Relaxed structures: HfB2 on InAs(001)

The contact is strained to fit the semiconductor's face, in one or more orientations, and the learned potential PET-MAD chose the terminations. DFT then relaxed each cell, with the semiconductor's middle held.

A periodic cell with two interfaces (As56B100Hf60In48), relaxed in r2SCAN:
264
Lattice="4.319 8.6379 0 -8.6379 8.6379 0 1.1303 -3.0156 41.2988" pbc="T T T"
In -2.159 2.159 0.763
In -6.478 6.478 0.763
In -2.16 6.478 0.763
In 2.159 6.478 0.763
In -6.478 10.797 0.763
In -2.16 10.797 0.763
As -2.159 4.319 2.291
As 2.16 4.319 2.291
As -6.478 8.638 2.291
As -2.159 8.638 2.291
As 2.159 8.638 2.291
As -2.16 12.957 2.291
In 0 0 3.818
In -4.319 4.319 3.818
In 0 4.319 3.818
In -4.319 8.638 3.818
In 0 8.638 3.818
In -4.319 12.957 3.818
As 0 2.159 5.344
As -4.319 6.478 5.344
As 0 6.478 5.344
As -4.319 10.797 5.344
As 0 10.797 5.344
As -4.319 15.116 5.344
In -2.154 10.703 6.811
In -6.462 10.833 6.845
In -2.169 2.225 6.934
In -2.123 6.315 6.908
In -6.509 6.496 6.874
In 2.152 6.583 6.867
As -2.081 8.568 8.346
As -2.122 12.85 8.274
As 1.888 4.374 8.352
As -6.488 8.721 8.375
As 2.364 8.692 8.467
As -2.427 4.276 8.603
In -4.405 13.277 9.399
In -4.289 7.628 9.476
In 0.104 8.628 9.866
In -0.216 3.978 10.133
In 0.17 0.365 10.255
In -4.859 4.93 10.368
As -3.374 15.14 10.854
As -1.365 6.334 11.789
As 1.943 7.234 11.817
As -5.267 8.868 11.837
As -2.127 9.904 11.814
As 1.118 10.785 11.777
As -5.956 12.333 11.835
Hf 0.726 5.034 13.045
Hf -0.114 8.533 12.986
Hf 1.521 1.589 13.117
Hf -2.291 4.213 13.128
Hf -6.224 6.706 13.08
Hf -3.199 7.668 13.114
Hf 2.971 9.372 13.106
Hf -0.99 12.027 13.062
Hf -4.817 14.513 13.088
Hf -4.053 11.067 13.16
B 0.527 -0.576 14.036
B -0.353 2.912 14.002
B 2.671 3.745 14.038
B -4.235 5.496 14.013
B -1.219 6.362 13.998
B 1.831 7.209 13.998
B -5.129 8.937 14.041
B -2.076 9.802 14.003
B 0.962 10.677 13.993
B -2.935 13.216 14.02
B 0.302 6.786 14.846
B -0.561 10.254 14.849
B -1.85 2.471 14.881
B 1.15 3.321 14.888
B -2.731 5.921 14.886
B 3.34 7.63 14.893
B -6.624 8.49 14.902
B -3.6 9.374 14.895
B -4.444 12.812 14.907
B -1.426 13.679 14.895
Hf 0.082 1.156 15.809
Hf -3.801 3.765 15.792
Hf -0.779 4.626 15.786
Hf 2.247 5.482 15.774
Hf -4.679 7.19 15.797
Hf -1.645 8.079 15.768
Hf 1.387 8.941 15.76
Hf -5.548 10.666 15.804
Hf -2.508 11.538 15.797
Hf -3.367 14.972 15.802
B -1.861 2.461 16.701
B 1.163 3.332 16.708
B -5.745 5.046 16.717
B -2.717 5.924 16.704
B 0.301 6.784 16.679
B 3.316 7.633 16.705
B -6.608 8.5 16.717
B -3.59 9.363 16.702
B -0.558 10.233 16.68
B -4.458 12.819 16.712
B 0.514 -0.566 17.607
B -0.35 2.895 17.6
B 2.672 3.757 17.608
B -4.232 5.483 17.607
B -1.208 6.35 17.595
B 1.809 7.212 17.592
B -5.099 8.932 17.608
B -2.072 9.799 17.59
B 0.947 10.667 17.593
B -2.939 13.256 17.612
Hf -1.429 0.729 18.496
Hf 1.593 1.595 18.501
Hf -2.29 4.19 18.495
Hf 0.731 5.051 18.494
Hf 3.752 5.914 18.499
Hf -6.175 6.774 18.503
Hf -3.154 7.643 18.495
Hf -0.132 8.508 18.49
Hf -4.02 11.092 18.498
Hf -0.994 11.961 18.493
B 0.513 -0.564 19.409
B -0.349 2.89 19.406
B 2.674 3.759 19.409
B -4.231 5.482 19.41
B -1.208 6.349 19.405
B 1.808 7.209 19.402
B -5.097 8.938 19.41
B -2.073 9.798 19.4
B 0.946 10.662 19.403
B -2.94 13.255 19.41
B -1.861 2.459 20.3
B 1.162 3.323 20.306
B -5.745 5.048 20.306
B -2.721 5.916 20.306
B 0.298 6.779 20.304
B 3.321 7.642 20.302
B -6.609 8.507 20.307
B -3.587 9.367 20.303
B -0.564 10.232 20.301
B -4.451 12.823 20.303
Hf 0.079 1.162 21.212
Hf -3.803 3.754 21.212
Hf -0.781 4.617 21.215
Hf 2.244 5.482 21.215
Hf -4.665 7.212 21.217
Hf -1.643 8.073 21.218
Hf 1.38 8.934 21.215
Hf -5.53 10.665 21.216
Hf -2.505 11.526 21.212
Hf -3.373 14.988 21.215
B -1.86 2.454 22.103
B 1.162 3.321 22.115
B -5.746 5.051 22.107
B -2.721 5.912 22.114
B 0.299 6.772 22.114
B 3.321 7.642 22.112
B -6.612 8.515 22.113
B -3.588 9.373 22.112
B -0.563 10.232 22.107
B -4.45 12.825 22.1
B 0.515 -0.556 23.004
B -0.361 2.887 23.005
B 2.688 3.754 23
B -4.232 5.486 23.004
B -1.211 6.338 23.02
B 1.81 7.205 23.007
B -5.098 8.946 23.015
B -2.074 9.798 23.005
B 0.949 10.665 23.006
B -2.94 13.254 23
Hf -1.429 0.737 23.925
Hf 1.591 1.608 23.929
Hf -2.299 4.18 23.94
Hf 0.735 5.033 23.932
Hf 3.755 5.909 23.916
Hf -6.182 6.791 23.92
Hf -3.153 7.645 23.933
Hf -0.127 8.496 23.928
Hf -4.012 11.098 23.934
Hf -0.995 11.96 23.907
B 0.503 -0.549 24.829
B -0.354 2.898 24.836
B 2.679 3.743 24.829
B -4.25 5.486 24.817
B 1.824 7.195 24.833
B -5.099 8.961 24.845
B -2.059 9.804 24.82
B 0.939 10.659 24.831
B -2.93 13.26 24.819
B -1.212 6.327 24.85
B 1.164 3.317 25.631
B -1.881 2.462 25.703
B -5.759 5.08 25.702
B -2.738 5.909 25.705
B 0.315 6.753 25.701
B 3.326 7.631 25.715
B -6.623 8.528 25.693
B -3.57 9.385 25.697
B -0.552 10.211 25.715
B -4.431 12.814 25.694
Hf 0.073 1.193 26.632
Hf -3.885 3.76 26.601
Hf 2.254 5.436 26.602
Hf -4.674 7.229 26.588
Hf -1.627 8.075 26.611
Hf 1.407 8.904 26.6
Hf -2.437 11.543 26.598
Hf -3.38 15.005 26.555
Hf -0.783 4.596 26.667
Hf -5.538 10.688 26.662
As -2.856 5.878 27.922
As 0.376 6.834 27.947
As -3.463 9.432 27.91
As -2.071 2.369 27.959
As -6.69 8.398 27.959
As -4.241 12.978 27.977
As 1.16 3.33 28.1
In 3.244 7.844 29.331
In -1.011 12.045 29.402
In -1.702 7.825 29.996
In -4.645 7.695 30.09
In -0.598 3.367 30.237
In 2.887 3.526 30.244
As -5.392 5.425 31.247
As 3.248 5.871 31.329
As -0.991 10.066 31.258
As -0.983 1.07 31.399
As -1.043 5.645 31.428
As -5.336 9.897 31.463
In 1.127 9.952 32.846
In -3.2 14.243 32.821
In -3.266 5.544 32.893
In 1.134 5.683 32.945
In -3.104 10 32.907
In 1.134 1.251 32.986
As 1.14 -0.926 34.44
As -3.19 3.426 34.44
As 1.133 3.475 34.423
As -3.19 7.772 34.382
As 1.121 7.835 34.44
As -3.189 12.136 34.433
In -1.029 3.463 35.954
In 3.29 3.463 35.954
In -5.348 7.782 35.954
In -1.029 7.782 35.954
In 3.29 7.782 35.954
In -1.029 12.101 35.954
As -1.029 1.303 37.481
As -5.348 5.622 37.481
As -1.029 5.622 37.481
As 3.29 5.622 37.481
As -5.348 9.941 37.481
As -1.029 9.941 37.481
In 1.13 1.303 39.008
In -3.189 5.622 39.008
In 1.13 5.622 39.008
In -3.189 9.941 39.008
In 1.13 9.941 39.008
In -3.189 14.26 39.008
As 1.13 -0.856 40.535
As -3.189 3.463 40.535
As 1.13 3.463 40.535
As -3.189 7.782 40.535
As 1.13 7.782 40.535
As -3.189 12.101 40.535
